Relaxed structures from a DFT study of rutile TiO2; (100) film clamped to the lattice of IrO2

They can include metastable forms, forms that only their symmetry keeps from distorting, and reference structures, such as a clean host or a free molecule. Many lattices were held, and may come from another functional. Learned potentials proposed many of the starting structures, and made any amorphous part.

A crystal, started in the rutile structure (TiO2), relaxed in PBEsol while clamped as a (100) film:
{"group": "Pnn2", "cell": {"a": 4.472, "b": 4.543, "c": 3.154}, "sites": [["O", "4c", 0.2006, 0.3036, 0.5217], ["Ti", "2b", 0, 0.5, 0.9471]]}

A crystal, started in the rutile structure (TiO2), relaxed in r2SCAN+rVV10 while clamped as a (100) film:
{"group": "Pnn2", "cell": {"a": 4.474, "b": 4.526, "c": 3.161}, "sites": [["O", "4c", 0.1994, 0.3038, 0.5192], ["Ti", "2b", 0, 0.5, 0.9522]]}

A crystal, started in the rutile structure (TiO2), relaxed in LDA while clamped as a (100) film:
{"group": "Pnn2", "cell": {"a": 4.44, "b": 4.485, "c": 3.14}, "sites": [["O", "4c", 0.1993, 0.3036, 0.5192], ["Ti", "2b", 0, 0.5, 0.9522]]}
